Relaxed point defects in Nb2TeSe3I4 (P1)

Each is one defect in a periodic cell, named by the atoms that it adds and removes. Nearby atoms may have rearranged, and its site needn't be the most stable one. Unless it was free, the lattice is the bulk crystal's, which may come from another functional.

One interstitial H atom (HI20Nb10Se15Te5, charge +1), loosely relaxed in r2SCAN+rVV10:
51
Lattice="7.7372 -4.4335 7.1318 10.7951 6.1132 0.0453 -6.6356 7.7484 7.1265" pbc="T T T"
Se 8.783 6.113 0.831
I 2.328 2.47 1.641
I 5.934 3.64 1.67
Te 10.646 6.128 2.465
Se 4.275 1.667 4.924
Se 0.676 7.766 4.939
Se 11.463 1.678 4.955
Se 7.808 7.776 5.014
I 5.455 -1.941 5.453
I 9.08 -0.803 5.481
I 1.885 4.175 5.456
I 9.048 4.153 5.479
I -1.706 5.28 5.464
I 5.501 5.3 5.486
I 12.68 5.292 5.495
I 5.479 10.249 5.496
Se 9.838 7.783 6.061
Se 6.149 1.668 6.251
Se 13.341 1.693 6.282
Se 2.556 7.768 6.256
Nb 7.746 -2.94 7.128
Nb 4.17 0.19 7.13
Nb 4.155 3.144 7.123
Nb 0.589 6.288 7.147
Nb 0.574 9.244 7.141
Nb 11.364 0.205 7.159
Nb 11.355 3.164 7.156
Nb 7.826 6.216 7.162
Nb 7.813 9.326 7.165
Nb 4.187 12.399 7.164
Se 2.128 1.663 7.909
Se 9.325 1.669 7.948
Se -1.454 7.761 7.932
Se 5.804 7.77 7.893
H 8.478 7.783 7.882
I 6.463 -0.804 8.798
I -0.715 4.08 8.751
I 6.479 4.124 8.758
I 13.659 4.147 8.795
I 2.9 5.303 8.786
I 10.081 5.339 8.799
I 2.907 10.216 8.782
I 6.506 11.396 8.806
Te 3.979 1.679 9.554
Te 11.186 1.702 9.579
Te 0.402 7.774 9.568
Te 7.445 7.768 9.749
Se 1.234 3.331 12.051
I 6.005 5.815 12.611
I 9.658 6.935 12.599
Se 3.107 3.346 13.378

One interstitial H atom (HI20Nb10Se15Te5, charge -1), loosely relaxed in r2SCAN+rVV10:
51
Lattice="7.7372 -4.4335 7.1318 10.7951 6.1132 0.0453 -6.6356 7.7484 7.1265" pbc="T T T"
Se 8.825 6.089 0.808
I 2.374 2.43 1.606
I 5.96 3.599 1.625
Te 10.68 6.125 2.45
Se 0.451 7.679 4.826
Se 4.309 1.607 4.919
Se 11.495 1.66 4.924
Se 7.851 7.703 4.965
I 5.489 -1.996 5.437
I 9.103 -0.842 5.444
I 1.912 4.083 5.447
I 9.073 4.128 5.475
I -1.717 5.088 5.461
I 5.488 5.225 5.489
I 12.711 5.245 5.484
I 5.46 10.183 5.526
Se 6.181 1.615 6.247
Se 13.368 1.662 6.255
Se 9.738 7.702 6.273
Se 2.715 7.7 6.529
Nb 7.799 -2.987 7.096
Nb 4.204 0.123 7.117
Nb 11.397 0.177 7.129
Nb 4.174 3.068 7.132
Nb 11.366 3.117 7.137
Nb 0.683 6.273 7.093
Nb 0.679 9.133 7.068
Nb 7.756 6.237 7.168
Nb 7.758 9.172 7.171
Nb 4.226 12.359 7.17
Se -1.401 7.705 7.811
Se 2.158 1.574 7.915
Se 9.341 1.627 7.918
Se 5.712 7.698 8.015
I -0.689 4.047 8.742
I 6.488 4.062 8.741
I 6.51 -0.86 8.758
I 13.686 4.078 8.785
I 10.084 5.236 8.791
I 2.904 10.305 8.847
I 6.53 11.351 8.814
I 2.886 5.093 8.873
Te 0.406 7.733 9.523
Te 4.017 1.573 9.556
Te 11.186 1.648 9.568
Te 7.636 7.715 9.59
H 6.714 3.225 11.627
Se 1.283 3.262 12.038
I 6.034 5.884 12.572
I 9.711 6.903 12.59
Se 3.162 3.284 13.362

One interstitial H atom (HI20Nb10Se15Te5, atomic moments summing to 0.8 μB), loosely relaxed in r2SCAN+rVV10:
51
Lattice="7.7372 -4.4335 7.1318 10.7951 6.1132 0.0453 -6.6356 7.7484 7.1265" pbc="T T T"
Se 8.826 6.089 0.81
I 2.382 2.424 1.609
I 5.98 3.602 1.621
Te 10.679 6.112 2.454
Se 4.311 1.599 4.91
Se 11.49 1.656 4.934
Se 0.469 7.691 4.855
Se 7.858 7.7 4.964
I 5.496 -1.994 5.432
I 9.112 -0.849 5.446
I 1.89 4.068 5.443
I 9.07 4.123 5.479
I -1.703 5.099 5.454
I 5.476 5.232 5.489
I 12.709 5.243 5.485
I 5.464 10.179 5.517
Se 6.182 1.614 6.241
Se 13.365 1.669 6.259
Se 9.744 7.692 6.274
Se 2.672 7.701 6.612
Nb 7.8 -2.99 7.1
Nb 4.206 0.123 7.114
Nb 11.392 0.181 7.139
Nb 4.179 3.065 7.12
Nb 11.365 3.121 7.143
Nb 0.656 6.18 7.068
Nb 0.659 9.225 7.06
Nb 7.761 6.233 7.169
Nb 7.76 9.169 7.166
Nb 4.231 12.358 7.167
Se -1.38 7.708 7.77
Se 2.156 1.57 7.909
Se 9.342 1.63 7.932
Se 5.726 7.701 8.021
I -0.68 4.057 8.726
I 6.476 4.067 8.748
I 6.511 -0.862 8.755
I 13.691 4.08 8.782
I 2.876 5.118 8.828
I 10.084 5.237 8.799
I 2.891 10.278 8.83
I 6.529 11.348 8.81
Te 4.013 1.588 9.549
Te 0.408 7.723 9.494
Te 11.192 1.656 9.578
Te 7.647 7.715 9.592
H 6.728 3.245 11.674
Se 1.281 3.268 12.035
I 6.041 5.875 12.582
I 9.699 6.905 12.604
Se 3.158 3.28 13.357
